Relaxed surfaces of N10Zr4Hf4CsRb (P-3m1)

Miller indices refer to the conventional cell with roughly a = 6.5 Å, c = 18.4 Å. A slab's termination, or an adsorbate's site, needn't be the most stable one. Unless it was free, the lattice is the bulk crystal's, which may come from another functional.

A (0001) slab (2 Cs, 8 Hf, 20 N, 2 Rb and 8 Zr atoms), relaxed in r2SCAN:
40
Lattice="6.4939 0 0 -3.247 5.6239 0 0 0 31.333" pbc="T T F"
Cs 3.247 1.875 8.236
Rb 0 0 8.373
N 1.616 0.933 10.645
N 4.878 0.933 10.645
N 3.247 3.758 10.645
N 0 3.749 10.671
Hf -1.615 2.817 11.54
Hf 1.615 2.817 11.54
Hf 0 5.614 11.54
Hf 0 0 11.626
N 0 1.87 13.034
N 3.247 1.875 13.04
N -1.628 4.689 13.034
N 1.628 4.689 13.034
Zr 1.629 0.941 14.375
Zr 4.865 0.941 14.375
Zr 0 3.749 14.37
Zr 3.247 3.743 14.375
N 0 0 15.666
N 3.247 0 15.666
N -1.623 2.812 15.666
N 1.623 2.812 15.666
Zr 0 1.881 16.958
Zr 3.247 1.875 16.963
Zr -1.618 4.683 16.958
Zr 1.618 4.683 16.958
N 1.619 0.935 18.299
N 4.875 0.935 18.299
N 0 3.749 18.293
N 3.247 3.754 18.299
Hf 0 0 19.707
Hf 3.247 0.01 19.793
Hf 1.632 2.807 19.793
Hf 4.861 2.807 19.793
N 0 1.866 20.688
N 3.247 1.875 20.662
N -1.631 4.691 20.688
N 1.631 4.691 20.688
Rb 0 0 22.96
Cs 0 3.749 23.097
